Relaxed surfaces of CuS2Ga4As3 (I-4m2)

Miller indices refer to the conventional cell with roughly a = 3.9 Å, c = 27.5 Å. A slab's termination, or an adsorbate's site, needn't be the most stable one. Unless it was free, the lattice is the bulk crystal's, which may come from another functional.

A (001) slab (3 As, 1 Cu, 4 Ga and 2 S atoms), relaxed in r2SCAN with the first 4 atoms held:
10
Lattice="3.922 0 0 0 3.922 0 0 0 26.6001" pbc="T T F"
As 1.961 0 11.036
Ga 0 0 12.474
As 0 1.961 13.916
Ga 1.961 1.961 15.358
Cu 0 0 7.492
S 0 1.961 8.197
Ga 1.961 1.961 9.636
As 1.961 0 16.75
Ga 0 0 18.272
S 0 1.961 19.457
